Relaxed structures: F-43m InP(110) on F-43m SiC(110)

1 cell of InP(110) on 2 of SiC(110), with [1-10] along [001]; the film is strained by +4.5% and +4.5% in the plane and −2.7% along its normal. The learned potential PET-MAD placed the film on the substrate, for up to three pairs of terminations. DFT then relaxed up to 6 Å on each side of the interface, with the rest of the substrate held and the rest of the film rigid, and the same atoms of each slab alone.

The interface (24 C, 11 In, 11 P and 24 Si atoms), relaxed in r2SCAN+rVV10:
70
Lattice="0 4.3503 0 -6.1523 0 0 0 0 53.76" pbc="T T F"
C -3.079 1.129 7.255
C -0.002 1.129 7.255
Si -4.618 1.952 7.492
Si -1.542 1.952 7.492
Si -3.077 0.003 8.724
Si -0.001 0.003 8.724
C -4.616 3.291 8.761
C -1.54 3.291 8.761
C -3.078 1.085 10.306
C -0.002 1.085 10.306
Si -4.616 2.173 10.332
Si -1.539 2.173 10.332
Si -3.077 0.003 11.846
Si -0.001 0.003 11.846
C -4.616 3.267 11.85
C -1.54 3.267 11.85
C -3.076 1.088 13.385
C 0 1.088 13.385
Si -4.614 2.175 13.385
Si -1.538 2.175 13.385
Si -3.076 0 14.923
Si 0 0 14.923
C -4.614 3.263 14.923
C -1.538 3.263 14.923
C -3.076 1.088 16.461
C 0 1.088 16.461
Si -4.614 2.175 16.461
Si -1.538 2.175 16.461
Si -3.076 0 17.999
Si 0 0 17.999
C -4.614 3.263 17.999
C -1.538 3.263 17.999
C -3.075 1.087 19.544
C 0.001 1.095 19.534
Si -4.607 2.179 19.54
Si -1.543 2.179 19.542
Si -3.079 0.003 21.092
C -4.609 3.256 21.074
C -1.54 3.263 21.084
Si -6.147 4.341 21.051
C -3.076 1.102 22.65
C -0.001 1.113 22.604
Si -1.548 2.167 22.636
Si -4.606 2.183 22.657
Si -6.114 4.145 23.873
C -4.622 3.268 24.139
C -1.529 3.308 24.126
Si -3.125 4.299 24.151
P -2.931 0.604 26.323
In -1.562 2.726 26.29
In -4.66 0.628 28.173
P -6.058 2.799 28.192
P -3.019 0.633 30.174
In -1.55 2.809 30.188
In -4.612 0.637 32.206
P -6.091 2.812 32.205
P -3.015 0.636 34.229
In -1.535 2.812 34.231
In -4.612 0.637 36.255
P -6.091 2.812 36.254
P -3.015 0.636 38.279
In -1.535 2.812 38.28
In -4.612 0.637 40.304
P -6.091 2.812 40.303
P -3.044 0.641 42.346
In -1.551 2.817 42.295
In -4.633 0.641 44.417
P -6.089 2.816 44.355
In -1.952 2.818 45.9
P -3.147 0.64 46.523

The strained slab of F-43m InP(110) alone (11 In and 11 P atoms), relaxed in r2SCAN+rVV10:
22
Lattice="0 4.3503 0 -6.1523 0 0 0 0 33.6" pbc="T T F"
P -3.142 0.641 6.516
In -1.953 2.817 7.151
In -4.616 0.641 8.623
P -6.079 2.816 8.696
P -3.033 0.641 10.708
In -1.54 2.816 10.749
In -4.602 0.639 12.751
P -6.082 2.814 12.75
P -3.006 0.639 14.775
In -1.526 2.814 14.776
In -4.602 0.639 16.801
P -6.082 2.814 16.799
P -3.006 0.639 18.824
In -1.526 2.814 18.825
In -4.602 0.639 20.85
P -6.082 2.814 20.849
In -1.542 2.819 22.84
P -3.035 0.643 22.891
P -6.08 2.818 24.9
In -4.623 0.644 24.962
In -1.943 2.82 26.446
P -3.138 0.642 27.069
